Relaxed surfaces of Cs3AlGa2Te6 (I-4m2)

Miller indices refer to the conventional cell with roughly a = 4.3 Å, c = 47.3 Å. A slab's termination, or an adsorbate's site, needn't be the most stable one. Unless it was free, the lattice is the bulk crystal's, which may come from another functional.

A (110) slab (8 Al, 24 Cs, 16 Ga and 48 Te atoms), relaxed in r2SCAN+rVV10 with the first 42 atoms held:
96
Lattice="12.0563 0 0 -3.0141 23.7342 0 0 0 28.4363" pbc="T T F"
Cs 3.014 0 12.711
Cs 9.042 0 12.711
Te 0 2.375 12.711
Te 6.028 2.375 12.711
Te 3.014 5.523 12.711
Te 9.042 5.523 12.711
Cs 0 7.899 12.711
Cs 6.028 7.899 12.711
Te 3.014 10.297 12.711
Te 9.042 10.297 12.711
Te 0 13.437 12.711
Te 6.028 13.437 12.711
Cs 3.014 15.835 12.711
Cs 9.042 15.835 12.711
Te 0 18.212 12.711
Te 6.028 18.212 12.711
Te 3.014 21.359 12.711
Te 9.042 21.359 12.711
Ga 4.521 3.949 14.218
Ga 10.549 3.949 14.218
Al 1.507 11.867 14.218
Al 7.535 11.867 14.218
Ga -1.507 19.785 14.218
Ga 4.521 19.785 14.218
Cs 0 0 15.725
Cs 6.028 0 15.725
Te 3.014 2.375 15.725
Te 9.042 2.375 15.725
Te 0 5.523 15.725
Te 6.028 5.523 15.725
Cs 3.014 7.899 15.725
Cs 9.042 7.899 15.725
Te 0 10.297 15.725
Te 6.028 10.297 15.725
Te 3.014 13.437 15.725
Te 9.042 13.437 15.725
Cs 0 15.835 15.725
Cs 6.028 15.835 15.725
Te 3.014 18.212 15.725
Te 9.042 18.212 15.725
Te 0 21.359 15.725
Te 6.028 21.359 15.725
Cs -0.053 14.758 8.402
Cs 8.627 9.575 8.573
Cs 3.736 6.166 8.877
Cs -2.995 23.668 9.33
Cs 3.058 23.7 9.345
Cs 5.845 16.21 9.383
Te 7.401 5.942 9.465
Te 1.844 17.809 9.496
Te 2.918 2.402 9.589
Te 0.127 5.658 9.643
Te 5.228 9.766 9.613
Te 8.848 13.46 9.632
Te 8.99 18.161 9.567
Te 6.117 21.303 9.585
Te -0.075 10.571 9.704
Te 9.071 2.421 9.789
Te 3.233 13.434 9.773
Te 0.055 21.288 9.752
Ga 9.808 4.927 10.122
Ga -0.669 18.783 10.116
Al 4.842 11.766 11.066
Al 1.611 11.906 11.059
Al 10.235 11.988 11.12
Ga 1.547 3.85 11.164
Ga 7.402 3.892 11.184
Ga 1.719 19.834 11.163
Ga 7.488 19.887 11.155
Ga 1.373 19.834 17.249
Al 4.271 11.78 17.314
Ga 7.537 19.834 17.264
Ga 1.103 3.902 17.418
Ga 4.535 3.906 17.413
Ga 7.969 3.983 17.446
Al -1.256 11.938 17.369
Al 7.595 11.863 17.405
Ga 3.766 18.778 18.327
Te 6.197 2.471 18.749
Te 2.894 5.397 18.716
Te 9.169 10.3 18.676
Te 5.948 13.333 18.652
Te 3.056 21.295 18.652
Te 8.9 5.806 18.843
Te 3.036 10.215 18.833
Te -0.763 13.921 18.81
Te 6.129 18.033 18.794
Te 0.193 2.107 18.853
Te 8.898 21.224 18.886
Cs 0.021 7.847 19.027
Te 1.355 17.78 18.961
Cs 6.137 23.731 19.08
Cs -0.09 23.367 19.261
Cs 5.914 7.909 19.508
Cs 9.728 17.45 19.546
Cs 2.596 14.013 19.988

A (1 1 18) slab (6 Al, 18 Cs, 12 Ga and 36 Te atoms), relaxed in r2SCAN+rVV10:
72
Lattice="6.0281 0 0 0 36.044 0 0 0 26.6981" pbc="T T F"
Te 5.807 5.268 8.104
Te 5.812 17.279 8.068
Te 5.838 29.286 8.108
Cs 6.011 1.504 8.318
Cs 6.015 13.518 8.285
Cs 0.007 25.523 8.289
Te 0.301 9.641 8.467
Te 0.305 21.654 8.452
Te 0.298 33.67 8.513
Ga 1.066 7.323 8.937
Ga 1.07 19.333 8.905
Al 1.074 31.353 8.949
Te 2.943 2.863 10.144
Te 2.946 14.873 10.108
Te 2.966 26.888 10.137
Ga 4.496 16.978 10.325
Ga 4.492 4.97 10.361
Cs 3.207 11.002 10.363
Cs 3.211 23.014 10.356
Al 4.503 29.009 10.353
Cs 3.205 35.036 10.396
Te 3.086 19.224 10.525
Te 3.08 7.213 10.559
Te 3.087 31.238 10.578
Te 0.055 12.656 12.134
Te 0.055 0.648 12.17
Te 0.055 24.674 12.157
Ga 1.551 2.799 12.393
Cs 0.053 8.887 12.405
Ga 1.552 14.804 12.358
Cs 0.062 20.895 12.377
Al 1.552 26.822 12.37
Cs 0.054 32.927 12.447
Te 0.021 4.964 12.514
Te 0.024 16.972 12.478
Te 0.027 28.987 12.508
Te 3.035 10.415 14.184
Te 3.041 22.435 14.19
Te 3.038 34.451 14.22
Ga 4.566 0.574 14.34
Cs 3.067 6.491 14.293
Ga 4.565 12.579 14.305
Cs 3.068 18.495 14.251
Al 4.566 24.6 14.328
Cs 3.076 30.528 14.321
Te 3.069 14.73 14.528
Te 3.069 26.748 14.541
Te 3.069 2.723 14.564
Te 0.066 8.165 16.139
Te 0.073 20.184 16.12
Te 0.072 32.199 16.173
Cs 0.193 4.377 16.335
Ga 1.478 10.409 16.338
Cs 0.191 16.386 16.303
Al 1.489 22.413 16.345
Cs 0.197 28.408 16.342
Ga 1.482 34.444 16.373
Te 5.96 0.505 16.59
Te 5.957 12.516 16.554
Te 5.98 24.534 16.561
Al 4.088 20.069 17.749
Ga 4.08 8.055 17.761
Ga 4.084 32.09 17.793
Te 3.315 5.737 18.231
Te 3.312 17.752 18.186
Te 3.319 29.769 18.246
Cs 3.001 1.86 18.413
Cs 2.996 13.875 18.38
Cs 3.022 25.899 18.409
Te 2.793 10.11 18.595
Te 2.824 22.136 18.59
Te 2.798 34.143 18.63

A (219) slab (6 Al, 18 Cs, 12 Ga and 36 Te atoms), relaxed in r2SCAN+rVV10 with the first 24 atoms held:
72
Lattice="9.5313 0 0 -2.8594 25.2368 0 0 0 25.8835" pbc="T T F"
Te 8.578 1.978 11.776
Te 7.625 10.377 11.78
Te 6.672 18.793 11.779
Cs 1.906 4.536 11.865
Cs 0.953 12.936 11.869
Cs 0 21.372 11.86
Te 2.859 23.931 11.949
Te 4.766 7.093 11.954
Te 3.813 15.516 11.95
Ga 3.813 0.498 12.31
Ga 2.859 8.897 12.315
Al 1.906 17.316 12.313
Te 4.766 2.626 13.568
Te 3.813 11.025 13.573
Te 2.859 19.441 13.572
Cs 7.625 5.184 13.657
Te 0.953 7.741 13.747
Cs 6.672 13.584 13.662
Te 0 16.163 13.743
Cs 5.719 22.02 13.653
Te -0.953 24.579 13.742
Ga 0 1.146 14.103
Ga -0.953 9.545 14.108
Al -1.906 17.964 14.106
Cs 0.416 2.66 7.502
Cs -0.489 10.876 7.508
Te 1.145 14.277 7.664
Cs -1.759 19.798 7.829
Te 2.419 5.82 8.036
Te 0.636 22.662 8.027
Te 4.953 17.401 8.124
Te 6.834 0.829 8.162
Te 5.745 9.5 8.245
Cs 4.652 13.351 8.406
Al 0.073 15.802 9.235
Cs 5.524 4.119 9.328
Ga 1.098 7.402 9.347
Cs 3.645 20.845 9.272
Ga -0.775 24.187 9.315
Te 2.877 1.315 10.018
Te 1.995 9.736 10.038
Te 0.974 18.112 10.021
Te 8.364 6.497 10.141
Te 6.51 23.219 10.087
Ga 6.522 8.458 10.372
Te 7.521 14.844 10.376
Al 5.67 16.782 10.43
Ga 4.685 25.191 10.386
Al 1.057 18.347 15.225
Ga 2.003 10.125 15.286
Cs 3.849 6.406 15.372
Te -0.926 19.955 15.497
Cs 2.027 22.728 15.453
Te 0.943 3.4 15.565
Te -0.063 11.613 15.556
Cs 2.985 14.263 15.577
Te 5.907 16.767 15.655
Te 6.911 8.383 15.77
Te 5.081 25.226 15.817
Ga 3.403 2.711 15.938
Ga 5.979 1.596 15.965
Al 4.223 18.715 16.096
Ga 5.264 10.353 16.216
Te 5.718 3.941 17.039
Te 4.826 20.902 17.123
Te 5.878 12.565 17.185
Te 3.933 0.541 17.272
Te 2.201 17.543 17.359
Te 3.119 9.373 17.467
Cs 0.11 6.651 17.631
Cs -1.815 23.216 17.582
Cs -0.931 15.067 17.687

A (217) slab (6 Al, 18 Cs, 12 Ga and 36 Te atoms), relaxed in r2SCAN+rVV10 with the first 28 atoms held:
72
Lattice="9.5313 0 0 0.9531 24.6542 0 0 0 27.8167" pbc="T T F"
Te 0.953 21.917 11.795
Te 2.859 0.551 11.86
Cs 5.719 3.095 12.135
Ga 8.578 23.69 12.286
Te 8.578 5.64 12.41
Te 1.906 8.928 12.476
Cs 4.766 11.474 12.75
Ga 6.672 7.413 12.902
Te 7.625 14.04 13.019
Te 0.953 17.321 13.087
Cs 3.813 19.887 13.355
Al 5.719 15.809 13.511
Te 6.672 22.433 13.63
Te 8.578 1.067 13.695
Cs 1.906 3.611 13.97
Ga 4.766 24.206 14.121
Te 4.766 6.155 14.245
Te 7.625 9.444 14.311
Cs 0.953 11.989 14.585
Ga 2.859 7.928 14.737
Te 3.813 14.556 14.854
Te 6.672 17.837 14.922
Cs 9.531 20.403 15.19
Al 1.906 16.325 15.347
Te 4.766 1.583 15.531
Te 2.859 22.949 15.465
Cs 7.625 4.127 15.805
Ga 9.531 0.068 15.956
Te 5.545 4.7 7.807
Cs 3.746 1.216 8.191
Cs 3.252 10.069 8.325
Cs 9.145 4.318 8.529
Te 9.752 8.011 8.786
Te 9.496 0.351 8.976
Te 5.338 13.062 9.046
Te 4.183 22.043 8.988
Cs 2.133 18.829 9.332
Te 8.701 16.607 9.426
Ga 4.718 6.091 9.645
Te 7.883 24.54 9.915
Cs 8.39 11.255 10.19
Cs 7.277 20.16 10.24
Al 3.953 14.544 10.406
Ga 2.555 23.369 10.385
Te 5.759 8.272 10.597
Te 2.651 5.041 10.738
Ga 0.886 7.037 11.009
Te 1.729 13.549 11.216
Te 4.808 16.828 11.306
Al 9.409 15.496 11.533
Ga 5.875 8.287 15.935
Te 1.243 6.538 16.289
Te 3.821 9.815 16.325
Cs 6.808 12.497 16.503
Al 4.855 16.64 16.492
Te 9.746 15.012 16.846
Te 2.884 18.244 16.874
Ga 9.16 8.38 17.089
Al 7.962 16.862 17.324
Cs 5.659 21.159 17.38
Ga 5.791 0.281 17.486
Te 0.837 2.014 17.461
Te 8.781 23.406 17.504
Te 6.968 7.234 18.003
Te 9.643 10.625 18.028
Cs 3.756 4.09 18.329
Te 5.967 15.587 18.533
Te 8.432 18.996 18.526
Ga 2.748 24.321 18.591
Cs 2.896 13.017 18.669
Te 4.435 0.233 19.566
Cs 1.657 20.944 19.601

A (1 1 16) slab (10 Al, 30 Cs, 20 Ga and 60 Te atoms), relaxed in r2SCAN+rVV10 with the first 42 atoms held:
120
Lattice="12.0563 0 0 3.0141 33.8338 0 0 0 26.9518" pbc="T T F"
Cs 6.028 18.797 11.705
Cs 12.056 18.797 11.705
Te 6.028 10.627 11.998
Te 12.056 10.627 11.998
Ga 1.507 12.805 12.063
Ga 7.535 12.805 12.063
Te 6.028 14.983 12.127
Te 12.056 14.983 12.127
Cs 6.028 6.812 12.419
Cs 12.056 6.812 12.419
Te 3.014 32.465 12.701
Te 9.042 32.465 12.701
Al 1.507 0.806 12.762
Al 7.535 0.806 12.762
Te 6.028 2.982 12.824
Te 12.056 2.982 12.824
Cs 3.014 28.635 13.106
Cs 9.042 28.635 13.106
Te 3.014 20.463 13.398
Te 9.042 20.463 13.398
Ga 4.521 22.642 13.462
Ga 10.549 22.642 13.462
Te 3.014 24.82 13.527
Te 9.042 24.82 13.527
Cs 3.014 16.649 13.82
Cs 9.042 16.649 13.82
Te 3.014 8.479 14.112
Te 9.042 8.479 14.112
Ga 4.521 10.657 14.177
Ga 10.549 10.657 14.177
Te 3.014 12.835 14.241
Te 9.042 12.835 14.241
Cs 3.014 4.664 14.533
Cs 9.042 4.664 14.533
Te 6.028 30.317 14.815
Te 12.056 30.317 14.815
Te 3.014 0.834 14.939
Te 9.042 0.834 14.939
Al 7.535 32.492 14.877
Al 13.563 32.492 14.877
Cs 6.028 26.487 15.22
Cs 12.056 26.487 15.22
Cs 11.921 11.262 8.199
Te 5.808 2.913 8.403
Te 11.831 3.011 8.389
Te 6.348 7.27 8.394
Te 12.308 7.424 8.511
Cs 2.989 33.133 8.768
Cs 9.02 33.077 8.794
Al 7.105 5.032 9.06
Al 1.044 5.135 9.068
Te 2.757 24.857 9.089
Te 8.785 24.852 9.09
Te 3.285 29.232 9.143
Te 9.314 29.221 9.147
Cs 2.95 21.133 9.503
Cs 8.977 21.134 9.503
Te 8.8 12.924 9.739
Te 2.9 12.825 9.822
Te 3.189 17.253 9.833
Te 9.23 17.28 9.846
Ga 10.092 26.949 9.764
Ga 4.059 26.958 9.76
Cs 3.372 8.923 9.988
Cs 9.072 8.945 10.202
Ga 4.078 15.02 10.438
Te 2.927 0.734 10.55
Te 8.966 0.73 10.537
Ga 10.08 15.03 10.453
Al 4.477 2.867 10.657
Al 10.507 2.867 10.66
Te 3.052 5.107 10.703
Te 9.083 5.083 10.74
Cs 6.184 30.727 10.956
Cs 12.216 30.729 10.955
Te 5.928 22.603 11.234
Te 11.957 22.602 11.234
Ga 7.484 24.713 11.372
Ga 13.515 24.712 11.372
Te 6.046 26.946 11.424
Te 12.079 26.944 11.426
Te 6.047 18.339 15.502
Te 12.076 18.341 15.501
Ga 7.483 20.572 15.553
Ga 13.514 20.572 15.554
Te 5.927 22.683 15.69
Te 11.956 22.683 15.69
Cs 6.174 14.55 15.968
Cs 12.214 14.558 15.975
Te 6.064 6.351 16.241
Te 12.086 6.371 16.207
Ga 1.461 8.588 16.263
Ga 7.483 8.604 16.28
Te 5.921 10.719 16.415
Te 11.968 10.721 16.399
Al 4.044 30.267 16.48
Al 10.105 30.28 16.506
Cs 12.088 2.528 16.731
Cs 6.401 2.55 16.956
Te 3.201 28.013 17.072
Te 9.223 28.041 17.088
Te 8.925 32.475 17.12
Ga 4.058 18.324 17.165
Ga 10.087 18.335 17.161
Te 14.85 32.392 17.19
Cs 2.946 24.149 17.426
Cs 8.976 24.16 17.423
Te 3.282 16.052 17.784
Te 9.308 16.063 17.776
Te 2.756 20.426 17.836
Te 8.784 20.435 17.834
Ga 4.051 6.333 17.865
Ga 10.111 6.422 17.887
Cs 2.972 12.14 18.149
Cs 9.003 12.199 18.129
Te 3.272 4.041 18.439
Te 8.804 8.531 18.542
Te 9.376 4.186 18.584
Te 2.75 8.43 18.558
Cs 2.89 0.243 18.749

A (1 1 20) slab (12 Al, 36 Cs, 24 Ga and 72 Te atoms), relaxed in r2SCAN+rVV10 with the first 54 atoms held:
144
Lattice="12.0563 0 0 3.0141 38.3637 0 0 0 27.5682" pbc="T T F"
Te 3.014 29.79 11.918
Te 9.042 29.79 11.918
Cs 3.014 33.628 11.919
Cs 9.042 33.628 11.919
Te 3.014 37.465 11.921
Te 9.042 37.465 11.921
Ga 1.507 1.259 12.225
Ga 7.535 1.259 12.225
Te 6.028 3.417 12.529
Te 12.056 3.417 12.529
Cs 6.028 7.255 12.531
Cs 12.056 7.255 12.531
Te 6.028 11.106 12.551
Te 12.056 11.106 12.551
Al 1.507 13.262 12.852
Al 7.535 13.262 12.852
Te 6.028 15.417 13.153
Te 12.056 15.417 13.153
Cs 6.028 19.269 13.172
Cs 12.056 19.269 13.172
Te 6.028 23.107 13.175
Te 12.056 23.107 13.175
Ga 7.535 25.265 13.479
Ga 13.563 25.265 13.479
Te 6.028 27.422 13.783
Te 12.056 27.422 13.783
Cs 6.028 31.26 13.784
Cs 12.056 31.26 13.784
Te 6.028 35.097 13.785
Te 12.056 35.097 13.785
Ga 7.535 37.255 14.089
Ga 13.563 37.255 14.089
Te 3.014 1.049 14.394
Te 9.042 1.049 14.394
Cs 3.014 4.887 14.396
Cs 9.042 4.887 14.396
Te 3.014 8.738 14.415
Te 9.042 8.738 14.415
Al 4.521 10.894 14.716
Al 10.549 10.894 14.716
Te 3.014 13.049 15.018
Te 9.042 13.049 15.018
Cs 3.014 16.901 15.037
Cs 9.042 16.901 15.037
Te 3.014 20.739 15.039
Te 9.042 20.739 15.039
Ga 4.521 22.897 15.343
Ga 10.549 22.897 15.343
Te 3.014 25.054 15.648
Te 9.042 25.054 15.648
Cs 3.014 28.892 15.649
Cs 9.042 28.892 15.649
Te 3.014 32.729 15.65
Te 9.042 32.729 15.65
Te 5.845 3.854 8.128
Te 11.716 4.088 8.129
Cs 11.973 0.536 8.181
Te 6.293 8.286 8.669
Te 12.353 8.345 8.672
Cs 5.999 12.145 8.738
Cs 12.031 12.171 8.739
Te 5.796 15.92 8.746
Te 11.824 15.929 8.747
Ga 7.024 5.931 9.02
Ga 1.071 6.015 9.042
Te 6.3 20.284 9.309
Te 12.33 20.289 9.31
Cs 5.983 24.151 9.386
Cs 12.012 24.159 9.388
Te 5.757 27.93 9.381
Te 11.788 27.938 9.383
Al 7.079 17.947 9.644
Al 13.11 17.953 9.645
Te 6.218 32.271 9.92
Te 12.248 32.285 9.916
Te 2.941 1.43 10.032
Te 8.858 1.526 9.969
Cs 6.121 36.082 10.126
Cs 11.963 36.12 10.144
Ga 4.512 3.514 10.337
Ga 7.042 29.952 10.28
Ga 13.07 29.964 10.279
Ga 10.444 3.576 10.399
Cs 9.195 9.566 10.637
Te 2.934 13.446 10.638
Te 8.957 13.452 10.636
Te 3.058 5.741 10.664
Te 9.031 5.797 10.69
Cs 3.186 9.548 10.656
Al 4.479 15.539 10.991
Al 10.507 15.543 10.991
Te 3.045 17.753 11.29
Te 9.07 17.754 11.29
Cs 3.169 21.549 11.281
Cs 9.194 21.552 11.284
Te 2.918 25.463 11.268
Te 8.939 25.466 11.253
Ga 4.451 27.559 11.632
Ga 10.476 27.555 11.631
Ga 4.451 34.96 15.936
Ga 10.476 34.965 15.937
Cs 6.181 2.604 16.283
Cs 12.21 2.607 16.288
Te 6.059 6.403 16.279
Te 12.084 6.402 16.278
Te 2.918 37.056 16.3
Te 8.939 37.053 16.315
Al 1.464 8.614 16.576
Al 7.494 8.617 16.576
Te 5.948 10.71 16.93
Te 11.972 10.705 16.932
Cs 6.2 14.608 16.912
Cs 12.209 14.59 16.932
Te 6.072 18.415 16.904
Te 12.045 18.358 16.879
Ga 7.526 20.641 17.231
Ga 13.458 20.58 17.168
Ga 7.042 32.568 17.288
Ga 13.07 32.556 17.289
Cs 6.121 26.437 17.442
Cs 11.963 26.399 17.424
Te 5.955 22.726 17.537
Te 11.872 22.63 17.599
Te 6.218 30.248 17.649
Te 12.248 30.235 17.652
Al 4.068 6.204 17.924
Al 10.092 6.208 17.924
Cs 2.969 0.003 18.182
Cs 8.997 -0.002 18.179
Te 5.757 34.589 18.187
Te 11.788 34.582 18.185
Te 3.288 3.868 18.258
Te 9.313 3.871 18.26
Ga 4.084 18.141 18.526
Ga 10.039 18.225 18.549
Te 2.78 8.227 18.822
Te 8.811 8.235 18.822
Cs 2.989 11.985 18.829
Cs 9.012 12.011 18.829
Te 3.311 15.81 18.897
Te 9.308 15.87 18.899
Te 2.673 20.067 19.439
Te 8.859 20.302 19.44
Cs 2.93 23.62 19.385

A (1 1 20) slab (12 Al, 36 Cs, 24 Ga and 72 Te atoms), relaxed in r2SCAN+rVV10:
144
Lattice="6.0281 0 0 0 76.7275 0 0 0 27.5682" pbc="T T F"
Te 5.759 4.069 7.965
Cs 5.985 0.448 8.083
Te 2.895 42.23 8.113
Te 0.291 8.381 8.634
Cs 6.027 12.23 8.723
Te 3.303 46.662 8.669
Cs 3.004 50.512 8.713
Te 2.8 54.294 8.739
Te 5.833 15.977 8.78
Ga 1.061 6.04 8.934
Ga 4.065 44.314 9.009
Te 5.857 27.876 9.332
Cs 0.026 24.175 9.43
Te 3.296 58.644 9.393
Te 0.305 20.319 9.458
Cs 2.993 62.431 9.481
Te 2.784 66.248 9.482
Al 4.069 56.297 9.705
Al 1.075 17.981 9.752
Te 0.33 32.249 9.821
Te 2.942 1.434 9.879
Cs 0.037 36.294 9.862
Te 5.879 39.923 9.856
Te 3.391 70.566 9.965
Ga 4.47 3.565 10.217
Ga 1.102 29.938 10.204
Cs 3.068 74.218 10.234
Ga 1.483 41.914 10.28
Ga 4.14 68.203 10.385
Te 3.053 5.783 10.568
Cs 3.2 9.587 10.639
Te 0.079 44.155 10.609
Cs 0.185 47.912 10.632
Te 5.96 51.788 10.633
Te 2.959 13.461 10.653
Al 4.496 15.563 11.003
Al 1.472 53.884 10.971
Te 2.997 25.409 11.338
Te 0.052 56.1 11.32
Te 3.085 17.774 11.374
Cs 3.218 21.581 11.42
Cs 0.172 59.867 11.369
Te 5.947 63.771 11.366
Ga 4.514 27.559 11.564
Te 3.004 37.519 11.748
Te 3.11 29.772 11.843
Cs 3.22 33.69 11.765
Ga 1.523 65.78 11.762
Te 0.033 75.746 11.789
Cs 0.258 71.742 11.949
Te 0.088 68.04 12.039
Ga 1.532 1.18 12.132
Ga 4.549 39.692 12.074
Te 0.016 3.363 12.342
Cs 0.046 7.329 12.516
Te 0.05 11.119 12.53
Te 2.992 41.775 12.477
Cs 3.066 45.696 12.536
Te 3.052 49.471 12.539
Al 1.547 13.251 12.878
Al 4.554 51.598 12.866
Te 3.023 53.75 13.117
Te 0.02 15.404 13.151
Cs 0.052 19.368 13.335
Te 0.07 23.148 13.307
Cs 3.039 57.666 13.297
Te 3.01 61.476 13.273
Ga 1.557 25.322 13.537
Ga 4.585 63.521 13.635
Te 0.067 27.466 13.723
Cs 0.1 31.382 13.69
Te 0.061 35.173 13.675
Te 3.081 73.417 13.846
Ga 1.571 37.362 13.933
Te 3.075 65.711 13.893
Cs 3.115 69.501 13.878
Ga 4.571 75.561 14.031
Cs 3.066 4.788 14.233
Te 3.084 1.008 14.261
Te 6.024 39.407 14.295
Cs 0.025 43.217 14.271
Te 3.034 8.752 14.417
Te 0.009 47.133 14.451
Al 4.561 10.905 14.69
Al 1.54 49.285 14.703
Te 3.064 13.036 15.038
Te 0.038 51.413 15.029
Cs 0.052 55.187 15.032
Cs 3.06 16.827 15.052
Te 6.006 59.108 15.091
Te 3.03 20.793 15.226
Ga 4.546 22.976 15.437
Te 3.102 32.844 15.529
Ga 1.535 61.191 15.494
Cs 3.272 29.141 15.619
Te 0.096 71.111 15.725
Te 3.047 25.137 15.78
Ga 4.537 35.103 15.807
Te 6.018 63.364 15.82
Cs 0.206 67.193 15.803
Ga 1.5 73.324 16.004
Cs 0.204 2.575 16.148
Te 0.071 6.382 16.194
Te 2.932 37.112 16.202
Cs 3.186 41.016 16.199
Te 3.066 44.783 16.248
Te 6.011 75.474 16.23
Al 1.482 8.592 16.565
Al 4.486 46.999 16.597
Te 5.973 10.694 16.915
Cs 0.186 14.569 16.929
Te 2.946 49.095 16.935
Cs 3.199 52.971 16.936
Te 0.039 18.372 17
Te 3.093 56.728 16.959
Ga 1.126 32.68 17.183
Cs 0.054 26.665 17.334
Ga 4.497 58.969 17.288
Ga 1.456 20.591 17.351
Ga 4.116 70.945 17.364
Te 0.377 30.317 17.603
Te 5.956 22.722 17.689
Te 2.865 60.96 17.713
Cs 3.051 64.589 17.707
Te 3.344 68.634 17.747
Al 4.09 6.175 17.816
Al 1.055 44.586 17.863
Te 3.319 3.837 18.11
Te 5.799 34.635 18.086
Cs 6.007 38.452 18.087
Cs 3.04 76.708 18.138
Te 0.282 42.239 18.175
Te 2.843 73.007 18.236
Ga 4.075 18.115 18.634
Ga 1.051 56.569 18.56
Te 2.819 8.179 18.788
Cs 3.013 11.926 18.845
Te 5.814 46.589 18.829
Te 3.305 15.774 18.934
Cs 6.019 50.371 18.855
Te 0.289 54.221 18.899
Cs 2.971 23.708 19.485
Te 5.909 58.653 19.455
Te 2.745 20.087 19.603

A (116) slab (4 Al, 12 Cs, 8 Ga and 24 Te atoms), relaxed in r2SCAN+rVV10:
48
Lattice="6.0281 0 0 0 25.3983 0 0 0 26.5307" pbc="T T F"
Te 0.271 0.863 8.002
Te 0.25 9.354 8.05
Te 0.256 17.808 8.015
Cs 3.207 3.075 8.505
Cs 3.182 11.567 8.489
Cs 3.184 20.03 8.49
Ga 1.086 16.085 9.546
Ga 1.091 24.531 9.53
Al 1.092 7.62 9.561
Te 5.955 5.349 9.876
Te 5.937 13.827 9.873
Te 5.944 22.272 9.856
Te 3.113 8.292 11.017
Te 3.105 16.767 10.998
Te 3.112 25.208 10.979
Cs 0.032 2.097 11.796
Cs 0.019 10.616 11.831
Cs 0.023 19.05 11.807
Al 4.503 6.23 11.917
Ga 4.496 14.709 11.924
Ga 4.498 23.148 11.909
Te 2.991 4.234 12.676
Te 2.986 12.716 12.682
Te 2.986 21.156 12.664
Te 6 24.13 13.849
Te 6.005 7.215 13.855
Te 6 15.691 13.867
Al 1.489 5.219 14.614
Ga 1.484 13.699 14.622
Ga 1.482 22.138 14.607
Cs 3.033 0.833 14.699
Cs 3.046 9.352 14.735
Cs 3.037 17.797 14.724
Te 0.099 3.156 15.514
Te 0.09 20.079 15.533
Te 0.098 11.639 15.551
Te 2.941 6.1 16.655
Te 2.929 14.575 16.675
Te 2.923 23.02 16.658
Al 4.106 3.828 16.97
Ga 4.105 12.316 17.001
Ga 4.1 20.762 16.985
Cs 0.192 8.373 18.026
Cs 0.17 16.817 18.041
Cs 0.168 25.28 18.041
Te 3.264 2.095 18.481
Te 3.285 10.586 18.529
Te 3.27 19.039 18.516

A (325) slab (9 Al, 27 Cs, 18 Ga and 54 Te atoms), relaxed in r2SCAN+rVV10 with the first 40 atoms held:
108
Lattice="15.3688 0 0 -0.5911 23.9175 0 0 0 26.8391" pbc="T T F"
Te 8.276 10.802 11.61
Cs 2.364 0.438 11.709
Ga 13.004 4.43 11.808
Te 11.231 13.992 11.809
Te 5.32 2.868 12.003
Cs 14.187 16.444 12.099
Te 8.276 6.065 12.2
Ga 9.458 20.437 12.197
Te 1.773 18.876 12.392
Cs 11.231 8.496 12.493
Al 6.502 12.507 12.589
Te 4.729 22.072 12.59
Te 14.187 10.949 12.783
Cs 8.276 0.584 12.883
Ga 3.547 4.576 12.981
Te 1.773 14.138 12.982
Te 11.231 3.014 13.176
Cs 4.729 16.59 13.272
Te 14.187 6.211 13.373
Ga 0 20.583 13.371
Te 7.684 19.022 13.565
Cs 1.773 8.642 13.666
Al 12.413 12.653 13.762
Te 10.64 22.218 13.763
Te 4.729 11.095 13.957
Cs 14.187 0.73 14.056
Ga 9.458 4.722 14.154
Te 7.684 14.284 14.155
Te 1.773 3.16 14.349
Cs 10.64 16.736 14.445
Te 4.729 6.357 14.546
Ga 5.911 20.729 14.544
Te 13.595 19.168 14.738
Cs 7.684 8.788 14.839
Al 2.956 12.799 14.936
Te 1.182 22.364 14.936
Te 10.64 11.241 15.13
Cs 4.729 0.877 15.229
Ga 0 4.868 15.328
Te 13.595 14.43 15.328
Cs 8.361 9.86 7.743
Cs 0.142 22.606 7.741
Te 2.189 2.303 7.956
Cs 12.604 13.976 7.967
Cs 5.774 1.596 8.146
Te 14.13 18.931 8.07
Te 8.959 13.546 8.279
Te 7.249 5.944 8.574
Cs 2.16 17.515 8.582
Te 3.642 21.967 9.016
Te 11.706 10.44 9.236
Te 0.76 14.031 9.409
Te 12.01 5.807 9.743
Te 8.915 2.679 9.802
Ga 1.402 3.743 9.792
Cs 14.754 8.386 9.782
Ga 9.514 5.261 9.888
Ga 13.201 19.9 10.135
Te 8.41 21.797 10.063
Al 10.07 12.206 10.152
Te 5.336 18.666 10.163
Ga 5.95 21.217 10.276
Cs 11.784 0.31 10.426
Te 5.451 13.808 10.476
Cs 8.314 16.336 10.537
Te 2.389 10.689 10.6
Te 14.609 2.688 10.693
Ga 6.991 4.278 10.673
Al 2.991 13.251 10.719
Te 2.495 5.819 10.834
Te 11.105 18.74 11.009
Cs 5.389 8.273 11.071
Ga 3.438 20.26 11.075
Te 14.277 21.929 11.31
Al 0.491 12.318 11.432
Te 7.565 3.409 15.567
Te 4.195 19.182 15.727
Te 10.676 6.353 15.797
Al 6.003 12.966 15.763
Ga 11.869 20.895 15.754
Cs 13.726 8.891 16.202
Al 9.104 13.034 16.307
Te 6.961 22.416 16.279
Te 1.368 11.333 16.409
Te 4.086 14.504 16.516
Ga 5.859 5.256 16.646
Cs 1.043 17.541 16.725
Te 13.868 3.321 16.804
Ga 2.725 21.072 16.811
Al 14.524 12.589 16.893
Te 1.49 6.3 17.036
Cs 10.487 1.678 17.08
Te 10.676 19.226 17.332
Te 12.533 22.873 17.26
Ga 12.754 5.713 17.532
Te 7.241 11.511 17.451
Te 9.288 15.184 17.56
Te 3.467 4.579 17.922
Te 4.695 22.418 17.985
Te 7.014 6.934 18.139
Cs 7.105 18.821 18.063
Cs 1.117 0.471 18.22
Cs 3.969 8.924 18.214
Cs 10.095 9.01 18.533
Ga 10.343 21.693 18.651
Te 13.334 11.816 18.884
Cs 12.509 15.692 18.947
Te 1.423 20.618 18.898
